Relaxed crystal structures

Zn2BeO3 (C2/c), relaxed in r2SCAN:
{"group": "C2/c", "cell": {"a": 9.283, "b": 5.368, "c": 5.974, "beta": 122.03}, "sites": [["Zn", "8f", 0.179, 0.4244, 0.7808], ["Be", "4e", 0, 0.0829, 0.25], ["O", "4e", 0, 0.3704, 0.25], ["O", "8f", 0.1596, -0.0626, 0.299]]}

Zn2BeO3 (Cc), relaxed in r2SCAN:
{"group": "Cc", "cell": {"a": 9.164, "b": 5.309, "c": 5.668, "beta": 120.96}, "sites": [["Be", "4a", 0, 0.0743, 0.25], ["Zn", "4a", 0.1661, 0.594, 0.2252], ["Zn", "4a", 0.8339, 0.5924, 0.268], ["O", "4a", -0.0267, 0.3786, 0.1727], ["O", "4a", 0.1049, -0.053, 0.1058], ["O", "4a", -0.1813, -0.0697, 0.127]]}

Zn2BeO3 (P21), relaxed in r2SCAN:
{"group": "P2_1", "cell": {"a": 6.094, "b": 4.925, "c": 8.026, "beta": 100.04}, "sites": [["Be", "2a", 0.301, 0.0103, 0.7277], ["Be", "2a", 0.1325, 0, 0.0429], ["Zn", "2a", 0.8123, 0.0026, 0.7389], ["Zn", "2a", 0.6403, 0.0031, 0.0529], ["Zn", "2a", 0.472, 0.0048, 0.3899], ["Zn", "2a", 0.9757, 0.005, 0.3824], ["O", "2a", 0.3036, 0.3406, 0.7211], ["O", "2a", 0.8045, 0.402, 0.758], ["O", "2a", 0.104, 0.3399, 0.0366], ["O", "2a", 0.6654, 0.4079, 0.0686], ["O", "2a", 0.4942, 0.4024, 0.3695], ["O", "2a", 0.9407, 0.4026, 0.3785]]}

Zn2BeO3 (P42/mnm), relaxed in r2SCAN:
{"group": "P4_2/mnm", "cell": {"a": 5.167, "c": 9.259}, "sites": [["Zn", "8j", 0.1829, 0.1829, 0.3357], ["Be", "4f", 0.1635, 0.1635, 0], ["O", "4g", 0.1605, 0.8395, 0], ["O", "8j", 0.2929, 0.2929, 0.1453]]}

Zn2BeO3 (P63mc), relaxed in r2SCAN:
{"group": "P6_3mc", "cell": {"a": 9.099, "c": 4.976}, "sites": [["Be", "6c", 0.7697, 0.2303, 0], ["Zn", "6c", 0.4469, 0.5531, -0.0006], ["Zn", "6c", 0.1145, 0.8855, -0.0054], ["O", "6c", 0.7754, 0.2246, 0.3264], ["O", "6c", 0.4322, 0.5678, 0.3942], ["O", "6c", 0.1273, 0.8727, 0.3891]]}

Zn2BeO3 (Cc), relaxed in r2SCAN:
{"group": "Cc", "cell": {"a": 9.202, "b": 5.254, "c": 9.767, "beta": 90.1}, "sites": [["Be", "4a", 0, -0.0087, 0], ["Zn", "4a", 0.3196, -0.0049, 0.0002], ["Zn", "4a", 0.6605, -0.0115, 0.0005], ["Be", "4a", 0.1555, 0.8457, 0.2502], ["Zn", "4a", 0.4932, 0.8306, 0.2495], ["Zn", "4a", 0.8374, 0.8509, 0.2511], ["O", "4a", 0.0172, 0.9893, 0.171], ["O", "4a", 0.3064, 0.9912, 0.203], ["O", "4a", 0.6612, 0.0431, 0.2029], ["O", "4a", 0.139, 0.8599, 0.4238], ["O", "4a", 0.4919, 0.8049, 0.4492], ["O", "4a", 0.8499, 0.8638, 0.4519]]}

Zn2BeO3 (P21/c), relaxed in r2SCAN:
{"group": "P2_1/n", "cell": {"a": 9.22, "b": 5.017, "c": 5.282, "beta": 90.13}, "sites": [["Be", "4e", 0.172, 0.8109, 0.3216], ["Zn", "4e", 0.4898, 0.8065, 0.317], ["Zn", "4e", 0.8346, 0.8178, 0.3305], ["O", "4e", 0.1903, 0.1482, 0.295], ["O", "4e", 0.4797, 0.2099, 0.3081], ["O", "4e", 0.8345, 0.2216, 0.3648]]}

MgZn2O3 (P21), relaxed in r2SCAN:
{"group": "P2_1", "cell": {"a": 6.488, "b": 5.176, "c": 8.596, "beta": 100.99}, "sites": [["Mg", "2a", 0.3071, 0.0082, 0.7224], ["Mg", "2a", 0.1405, 0.0103, 0.0572], ["Zn", "2a", 0.8059, 0.0083, 0.7213], ["Zn", "2a", 0.6386, 0.0106, 0.0541], ["Zn", "2a", 0.4727, 0.0081, 0.3897], ["Zn", "2a", 0.9722, 0.0084, 0.3899], ["O", "2a", 0.306, 0.3899, 0.7229], ["O", "2a", 0.8059, 0.3916, 0.7221], ["O", "2a", 0.1366, 0.3919, 0.0551], ["O", "2a", 0.6405, 0.394, 0.0559], ["O", "2a", 0.4725, 0.391, 0.3885], ["O", "2a", 0.9702, 0.3915, 0.3882]]}

MgZn2O3 (Cc), relaxed in r2SCAN:
{"group": "Cc", "cell": {"a": 5.577, "b": 9.649, "c": 5.588, "beta": 109.63}, "sites": [["Mg", "4a", 0, 0.0843, 0], ["Zn", "4a", -0.0031, 0.4174, -0.0023], ["Zn", "4a", -0.0005, 0.7505, -0.0022], ["O", "4a", 0.1217, 0.0817, 0.3725], ["O", "4a", 0.1258, 0.4163, 0.3735], ["O", "4a", 0.123, 0.75, 0.3735]]}
